Relaxed structures from a DFT study of interstitial Ta at the 30° Shockley partial in Si (Fd-3m)

They can include metastable forms and reference structures, such as a clean host or a free molecule. Learned potentials proposed many of the starting structures, and made any amorphous part.

The defect in the dipole's cell (Si576Ta, charge +2), relaxed in r2SCAN:
577
Lattice="20.5541 -18.8822 0.9265 19.5229 18.8822 -0.7957 0 0 15.3992" pbc="T T T"
Si 11.993 9.031 -0.307
Si 27.569 9.827 -0.267
Si 16.5 5.887 -0.15
Si 25.383 6.674 -0.18
Si 25.364 9.024 -0.186
Si 14.233 9.808 -0.196
Si 14.259 12.176 -0.169
Si 21.017 2.745 -0.053
Si 16.55 3.531 -0.088
Si 23.171 5.893 -0.134
Si 18.725 6.667 -0.125
Si 18.708 9.024 -0.136
Si 20.931 9.806 -0.136
Si 20.941 12.163 -0.103
Si 23.159 12.95 -0.133
Si 16.501 12.951 -0.109
Si 23.196 15.306 -0.063
Si 16.557 15.311 -0.027
Si 18.8 16.106 -0.011
Si 12.378 -0.411 0.138
Si 14.55 0.388 0.065
Si 21.115 0.391 0.05
Si 12.422 -2.778 0.263
Si 10.289 -6.034 0.434
Si 10.283 -3.725 0.434
Si 30.378 -3.483 0.401
Si 30.324 -5.869 0.52
Si 8.049 -6.724 0.553
Si 5.878 -2.772 0.669
Si 5.954 -0.391 0.846
Si 32.622 -2.714 0.856
Si 3.788 0.411 0.942
Si 39.554 -0.408 1.071
Si 37.362 0.397 1.126
Si 4.067 2.765 1.165
Si 6.334 3.531 1.243
Si 32.827 -0.371 1.284
Si 6.379 5.895 1.32
Si 33.12 3.609 1.434
Si 33.136 5.949 1.481
Si 8.629 6.645 1.52
Si 30.911 2.87 1.641
Si 28.705 6.723 1.606
Si 28.69 9.061 1.63
Si 10.876 9.843 1.593
Si 9.185 -0.624 1.713
Si 10.95 2.693 1.679
Si 13.137 5.878 1.682
Si 26.508 5.907 1.737
Si 15.358 9.029 1.741
Si 24.254 9.801 1.748
Si 28.818 -0.336 1.834
Si 24.348 2.765 1.834
Si 13.173 3.515 1.761
Si 26.549 3.552 1.779
Si 19.842 5.883 1.808
Si 15.367 6.667 1.759
Si 22.059 6.665 1.796
Si 22.038 9.019 1.786
Si 17.59 9.808 1.785
Si 17.608 12.168 1.818
Si 24.255 12.15 1.774
Si 19.836 12.953 1.829
Si 24.476 0.416 1.878
Si 17.678 2.744 1.859
Si 19.896 3.528 1.862
Si 19.888 15.31 1.906
Si 22.113 16.108 1.883
Si 26.786 -3.59 2.048
Si 15.594 -0.4 2.039
Si 22.273 -0.394 1.967
Si 11.245 0.368 2.035
Si 17.799 0.392 1.998
Si 17.967 -16.116 2.101
Si 20.192 -15.322 2.081
Si 20.166 -3.535 2.104
Si 15.723 -2.754 2.125
Si 22.382 -2.748 2.093
Si 29.03 -2.721 2.105
Si 20.241 -12.964 2.154
Si 15.825 -12.157 2.207
Si 22.47 -12.184 2.169
Si 15.824 -9.808 2.231
Si 22.483 -9.826 2.196
Si 24.715 -9.055 2.243
Si 18.041 -9.027 2.194
Si 18.016 -6.673 2.179
Si 24.697 -6.696 2.211
Si 13.571 -5.905 2.242
Si 20.235 -5.891 2.166
Si 13.524 -3.552 2.19
Si 11.39 -9.063 2.349
Si 26.927 -5.926 2.286
Si 9.17 -2.883 2.325
Si 30.89 0.608 2.259
Si 29.204 -9.855 2.403
Si 11.375 -6.725 2.37
Si 31.45 -6.652 2.494
Si 6.943 -5.955 2.497
Si 6.961 -3.617 2.545
Si 33.701 -5.905 2.676
Si 7.257 0.367 2.696
Si 33.741 -3.543 2.774
Si 36.011 -2.774 2.833
Si 2.718 -0.406 2.859
Si 0.526 0.4 2.916
Si 36.292 -0.419 3.044
Si 34.129 0.391 3.134
Si 7.479 2.706 3.151
Si 34.205 2.77 3.312
Si 32.037 6.722 3.426
Si 9.749 3.432 3.535
Si 29.827 3.731 3.54
Si 9.755 5.822 3.478
Si 29.795 6.039 3.543
Si 11.995 9.025 3.54
Si 11.989 6.645 3.58
Si 27.583 9.812 3.583
Si 27.684 0.491 3.737
Si 14.316 2.736 3.726
Si 27.671 2.839 3.732
Si 16.494 5.884 3.699
Si 23.182 5.885 3.718
Si 18.72 6.665 3.725
Si 25.392 6.678 3.67
Si 18.706 9.023 3.711
Si 25.369 9.028 3.663
Si 14.232 9.811 3.655
Si 20.93 9.808 3.713
Si 14.255 12.18 3.686
Si 20.945 12.166 3.743
Si 16.496 12.953 3.746
Si 23.167 12.952 3.714
Si 21.025 2.745 3.795
Si 16.542 3.525 3.764
Si 23.234 3.53 3.765
Si 16.551 15.313 3.831
Si 23.216 15.31 3.78
Si 18.789 16.107 3.844
Si 25.607 -2.755 3.928
Si 18.954 -0.394 3.913
Si 25.489 -0.365 3.854
Si 14.437 0.386 3.946
Si 21.159 0.392 3.889
Si 21.278 -16.115 4.001
Si 16.888 -15.312 4.047
Si 23.52 -15.321 4.022
Si 16.845 -3.539 4.049
Si 19.052 -2.748 4.022
Si 12.224 -0.429 4.045
Si 16.921 -12.956 4.115
Si 23.579 -12.961 4.098
Si 19.141 -12.173 4.088
Si 19.146 -9.816 4.117
Si 21.371 -9.039 4.12
Si 21.347 -6.682 4.103
Si 16.904 -5.892 4.105
Si 23.583 -5.928 4.135
Si 23.439 -3.577 4.071
Si 12.414 -2.774 4.12
Si 25.821 -12.188 4.163
Si 12.512 -9.829 4.245
Si 25.847 -9.82 4.183
Si 14.717 -9.027 4.166
Si 14.694 -6.678 4.155
Si 28.097 -6.661 4.245
Ta 27.937 -1.982 4.154
Si 28.088 -9.042 4.297
Si 10.245 -5.914 4.291
Si 10.223 -3.553 4.297
Si 8.046 -6.724 4.406
Si 30.323 -5.83 4.387
Si 30.342 -3.449 4.385
Si 5.918 -2.791 4.51
Si 6.133 -0.429 4.633
Si 32.619 -2.715 4.692
Si 3.925 0.393 4.744
Si 30.946 0.629 4.707
Si 32.993 -0.389 5.034
Si 39.493 -0.407 4.96
Si 37.299 0.399 5.028
Si 4.086 2.756 5.004
Si 6.348 3.519 5.076
Si 6.388 5.887 5.161
Si 33.146 3.618 5.259
Si 33.145 5.955 5.329
Si 30.946 2.876 5.38
Si 8.633 6.643 5.363
Si 10.879 9.831 5.439
Si 10.921 2.68 5.543
Si 13.127 5.867 5.535
Si 28.701 6.722 5.508
Si 28.689 9.06 5.504
Si 13.157 3.5 5.615
Si 26.5 5.909 5.594
Si 15.361 6.659 5.609
Si 22.061 6.664 5.641
Si 15.357 9.022 5.588
Si 22.037 9.018 5.633
Si 17.589 9.803 5.633
Si 24.252 9.799 5.597
Si 24.249 12.148 5.628
Si 17.683 2.746 5.705
Si 24.342 2.741 5.699
Si 19.899 3.528 5.71
Si 26.533 3.554 5.662
Si 19.844 5.883 5.655
Si 17.613 12.163 5.663
Si 19.841 12.952 5.675
Si 19.898 15.31 5.748
Si 22.124 16.109 5.722
Si 15.63 -0.4 5.842
Si 22.247 -0.397 5.844
Si 29.124 -0.394 5.839
Si 17.826 0.393 5.819
Si 24.449 0.385 5.818
Si 20.186 -15.316 5.938
Si 17.958 -16.114 5.961
Si 20.241 -12.957 6.008
Si 22.472 -12.17 6.022
Si 22.497 -9.807 6.049
Si 18.041 -9.026 6.046
Si 18.014 -6.673 6.033
Si 20.231 -5.893 6.022
Si 13.531 -3.556 6.038
Si 20.161 -3.538 5.963
Si 15.728 -2.754 5.966
Si 22.373 -2.746 5.991
Si 11.088 0.349 5.984
Si 15.832 -12.152 6.054
Si 15.825 -9.804 6.082
Si 24.735 -9.027 6.098
Si 24.74 -6.658 6.08
Si 13.576 -5.908 6.084
Si 27.062 -3.521 6.12
Si 11.39 -9.067 6.175
Si 11.379 -6.73 6.171
Si 26.996 -5.884 6.157
Si 29.205 -9.857 6.251
Si 31.454 -6.671 6.335
Si 9.142 -2.872 6.302
Si 6.936 -5.958 6.352
Si 6.942 -3.621 6.423
Si 29.33 -2.715 6.355
Si 33.695 -5.899 6.531
Si 33.739 -3.531 6.621
Si 7.09 0.396 6.648
Si 35.999 -2.764 6.689
Si 2.78 -0.405 6.655
Si 0.585 0.399 6.725
Si 36.154 -0.399 6.939
Si 9.141 -0.621 6.957
Si 7.449 2.724 7.021
Si 33.946 0.427 7.054
Si 34.165 2.787 7.175
Si 9.747 5.828 7.331
Si 32.034 6.718 7.275
Si 9.733 3.441 7.391
Si 29.858 3.548 7.383
Si 29.835 5.909 7.389
Si 11.986 6.643 7.432
Si 11.997 9.021 7.39
Si 27.568 9.826 7.433
Si 16.499 5.888 7.547
Si 25.381 6.674 7.524
Si 25.362 9.024 7.513
Si 14.235 9.806 7.502
Si 14.264 12.173 7.527
Si 14.329 2.736 7.572
Si 21.016 2.742 7.647
Si 27.67 2.767 7.564
Si 16.548 3.531 7.611
Si 23.225 3.528 7.619
Si 23.173 5.883 7.567
Si 18.724 6.667 7.573
Si 18.707 9.024 7.561
Si 20.93 9.807 7.562
Si 20.94 12.164 7.594
Si 16.504 12.951 7.589
Si 23.158 12.951 7.565
Si 23.194 15.307 7.635
Si 25.635 -0.4 7.712
Si 27.84 0.419 7.655
Si 16.566 15.31 7.669
Si 18.805 16.106 7.686
Si 21.292 -16.115 7.843
Si 12.376 -0.411 7.836
Si 18.912 -0.397 7.773
Si 14.549 0.389 7.763
Si 21.118 0.388 7.753
Si 16.867 -15.316 7.904
Si 23.531 -15.325 7.862
Si 23.584 -12.965 7.942
Si 19.136 -12.173 7.94
Si 16.834 -3.537 7.902
Si 23.547 -3.54 7.904
Si 19.04 -2.75 7.876
Si 25.778 -2.744 7.921
Si 16.913 -12.958 7.968
Si 25.827 -12.198 8.006
Si 19.149 -9.815 7.966
Si 25.85 -9.829 8.033
Si 14.709 -9.033 8.017
Si 21.374 -9.033 7.97
Si 14.682 -6.683 8.008
Si 21.359 -6.675 7.951
Si 16.893 -5.892 7.956
Si 23.587 -5.896 7.98
Si 12.419 -2.778 7.961
Si 12.495 -9.818 8.096
Si 28.098 -6.687 8.118
Si 10.288 -6.034 8.133
Si 10.281 -3.726 8.133
Si 28.091 -9.061 8.156
Si 30.339 -5.897 8.242
Si 8.048 -6.725 8.253
Si 30.407 -3.524 8.307
Si 5.877 -2.772 8.368
Si 5.953 -0.392 8.545
Si 32.65 -2.722 8.57
Si 3.787 0.41 8.64
Si 39.553 -0.408 8.769
Si 37.361 0.398 8.826
Si 4.066 2.764 8.864
Si 6.334 3.528 8.942
Si 32.827 -0.376 8.992
Si 6.379 5.892 9.02
Si 33.12 3.611 9.139
Si 33.137 5.949 9.184
Si 8.63 6.638 9.222
Si 28.702 6.72 9.308
Si 28.689 9.058 9.33
Si 10.884 9.817 9.295
Si 9.185 -0.624 9.412
Si 10.95 2.693 9.378
Si 30.913 2.874 9.354
Si 13.138 5.876 9.382
Si 26.506 5.9 9.435
Si 15.359 9.028 9.44
Si 24.252 9.804 9.446
Si 24.35 2.744 9.54
Si 13.174 3.513 9.461
Si 26.548 3.546 9.487
Si 19.841 5.883 9.506
Si 15.368 6.665 9.458
Si 22.058 6.666 9.492
Si 22.037 9.019 9.483
Si 17.591 9.807 9.484
Si 17.609 12.167 9.517
Si 24.253 12.152 9.473
Si 19.837 12.953 9.529
Si 24.474 0.389 9.617
Si 17.676 2.745 9.557
Si 19.893 3.528 9.561
Si 19.89 15.31 9.606
Si 22.114 16.107 9.583
Si 15.592 -0.399 9.736
Si 22.269 -0.4 9.667
Si 28.835 -0.374 9.654
Si 11.245 0.367 9.734
Si 17.797 0.392 9.695
Si 17.968 -16.116 9.802
Si 20.193 -15.32 9.781
Si 20.179 -3.537 9.802
Si 15.717 -2.753 9.823
Si 22.399 -2.753 9.803
Si 20.243 -12.962 9.854
Si 15.826 -12.157 9.907
Si 22.472 -12.18 9.869
Si 15.824 -9.807 9.931
Si 22.489 -9.82 9.897
Si 18.041 -9.027 9.893
Si 24.722 -9.045 9.944
Si 18.016 -6.673 9.877
Si 24.71 -6.683 9.922
Si 13.569 -5.905 9.941
Si 20.234 -5.891 9.866
Si 13.521 -3.552 9.888
Si 26.899 -3.536 9.899
Si 11.389 -9.064 10.049
Si 26.941 -5.898 9.999
Si 9.168 -2.882 10.024
Si 29.111 -2.698 10.046
Si 30.896 0.614 9.964
Si 29.207 -9.865 10.109
Si 11.374 -6.726 10.069
Si 31.471 -6.688 10.198
Si 6.942 -5.955 10.197
Si 6.96 -3.616 10.244
Si 33.713 -5.916 10.376
Si 7.256 0.366 10.395
Si 33.776 -3.554 10.474
Si 36.033 -2.776 10.534
Si 2.718 -0.406 10.559
Si 0.526 0.399 10.614
Si 36.295 -0.42 10.746
Si 34.13 0.384 10.839
Si 7.479 2.705 10.851
Si 34.204 2.765 11.014
Si 32.03 6.719 11.126
Si 9.749 3.428 11.236
Si 29.794 3.719 11.242
Si 9.756 5.817 11.179
Si 29.79 6.027 11.243
Si 12.001 9.015 11.245
Si 11.992 6.637 11.284
Si 27.582 9.813 11.282
Si 14.316 2.736 11.427
Si 27.655 2.773 11.412
Si 16.494 5.884 11.399
Si 23.18 5.888 11.413
Si 18.72 6.665 11.425
Si 25.39 6.683 11.363
Si 18.706 9.023 11.411
Si 25.367 9.031 11.359
Si 14.236 9.806 11.357
Si 20.93 9.808 11.412
Si 14.261 12.174 11.388
Si 20.945 12.166 11.443
Si 16.501 12.95 11.447
Si 23.167 12.951 11.414
Si 27.691 0.405 11.538
Si 21.022 2.745 11.492
Si 16.542 3.526 11.464
Si 23.229 3.534 11.458
Si 16.56 15.309 11.534
Si 23.216 15.31 11.481
Si 18.795 16.105 11.546
Si 18.948 -0.395 11.609
Si 25.521 -0.4 11.587
Si 14.437 0.386 11.646
Si 21.15 0.392 11.584
Si 21.279 -16.116 11.7
Si 16.887 -15.314 11.748
Si 23.52 -15.323 11.722
Si 16.841 -3.54 11.743
Si 19.047 -2.75 11.711
Si 12.224 -0.428 11.744
Si 16.921 -12.957 11.815
Si 23.578 -12.963 11.797
Si 19.14 -12.173 11.787
Si 19.147 -9.816 11.815
Si 21.37 -9.036 11.818
Si 21.348 -6.679 11.8
Si 16.902 -5.893 11.802
Si 23.573 -5.901 11.827
Si 23.517 -3.545 11.752
Si 12.413 -2.774 11.82
Si 25.735 -2.748 11.774
Si 25.82 -12.191 11.861
Si 12.51 -9.832 11.945
Si 25.845 -9.824 11.883
Si 14.715 -9.029 11.865
Si 14.692 -6.68 11.854
Si 28.086 -9.047 12
Si 28.094 -6.668 11.951
Si 10.245 -5.913 11.99
Si 10.222 -3.553 11.997
Si 30.351 -3.458 12.011
Si 8.046 -6.723 12.105
Si 30.331 -5.848 12.064
Si 5.918 -2.791 12.211
Si 6.133 -0.429 12.333
Si 32.635 -2.734 12.375
Si 3.925 0.392 12.444
Si 30.939 0.614 12.418
Si 32.988 -0.404 12.735
Si 39.496 -0.408 12.66
Si 37.302 0.397 12.729
Si 4.086 2.755 12.704
Si 6.348 3.518 12.776
Si 6.387 5.885 12.86
Si 33.136 3.614 12.957
Si 33.142 5.951 13.027
Si 30.936 2.866 13.071
Si 8.633 6.639 13.063
Si 10.877 9.831 13.136
Si 10.922 2.679 13.244
Si 13.128 5.866 13.24
Si 28.698 6.725 13.204
Si 28.689 9.062 13.203
Si 13.158 3.499 13.317
Si 26.532 3.566 13.322
Si 26.497 5.914 13.285
Si 15.362 6.658 13.311
Si 22.06 6.668 13.337
Si 15.358 9.021 13.291
Si 22.037 9.02 13.332
Si 17.59 9.802 13.335
Si 24.253 9.798 13.297
Si 24.25 12.147 13.328
Si 28.988 -0.354 13.384
Si 17.683 2.746 13.404
Si 24.338 2.757 13.391
Si 19.899 3.529 13.408
Si 19.844 5.884 13.354
Si 17.614 12.162 13.366
Si 19.842 12.951 13.377
Si 22.125 16.108 13.425
Si 15.629 -0.4 13.543
Si 22.231 -0.4 13.538
Si 17.825 0.393 13.518
Si 24.421 0.403 13.489
Si 19.898 15.309 13.452
Si 20.185 -15.319 13.637
Si 20.153 -3.539 13.648
Si 22.36 -2.753 13.642
Si 17.958 -16.116 13.66
Si 20.238 -12.961 13.707
Si 22.468 -12.176 13.721
Si 22.487 -9.816 13.747
Si 18.039 -9.027 13.744
Si 18.01 -6.675 13.731
Si 20.226 -5.894 13.716
Si 13.532 -3.556 13.737
Si 26.908 -3.517 13.722
Si 15.729 -2.754 13.664
Si 11.089 0.348 13.685
Si 15.829 -12.155 13.752
Si 15.823 -9.806 13.781
Si 24.721 -9.039 13.794
Si 24.712 -6.675 13.765
Si 13.577 -5.908 13.783
Si 26.945 -5.884 13.839
Si 29.14 -2.685 13.839
Si 29.204 -9.862 13.949
Si 11.39 -9.065 13.873
Si 11.379 -6.729 13.87
Si 31.451 -6.67 14.026
Si 9.143 -2.872 14.003
Si 6.936 -5.957 14.052
Si 6.943 -3.621 14.123
Si 33.694 -5.905 14.23
Si 33.737 -3.536 14.318
Si 7.091 0.396 14.348
Si 35.998 -2.766 14.387
Si 2.781 -0.405 14.356
Si 0.587 0.399 14.425
Si 36.157 -0.402 14.64
Si 9.141 -0.62 14.657
Si 33.95 0.422 14.745
Si 7.449 2.724 14.721
Si 34.163 2.783 14.868
Si 9.747 5.828 15.032
Si 32.033 6.719 14.972
Si 9.733 3.441 15.092
Si 29.851 3.549 15.073
Si 29.833 5.91 15.084
Si 11.984 6.65 15.134
Si 27.651 2.794 15.237
Si 27.805 0.455 15.276
Si 14.331 2.735 15.273
Si 23.223 3.542 15.309
Si 25.61 -0.381 15.374
Si 21.292 -16.116 15.543
Si 18.91 -0.396 15.475
Si 16.865 -15.318 15.602
Si 23.531 -15.325 15.561
Si 23.583 -12.966 15.641
Si 19.133 -12.176 15.639
Si 21.349 -6.679 15.647
Si 16.835 -3.537 15.6
Si 23.489 -3.541 15.576
Si 19.041 -2.75 15.568
Si 25.69 -2.729 15.551
Si 16.911 -12.96 15.666
Si 25.826 -12.198 15.705
Si 19.145 -9.818 15.665
Si 25.845 -9.83 15.728
Si 14.709 -9.033 15.716
Si 21.369 -9.037 15.668
Si 14.682 -6.682 15.708
Si 16.893 -5.892 15.655
Si 23.574 -5.898 15.67
Si 12.495 -9.817 15.795
Si 28.086 -9.055 15.846
Si 28.085 -6.676 15.791
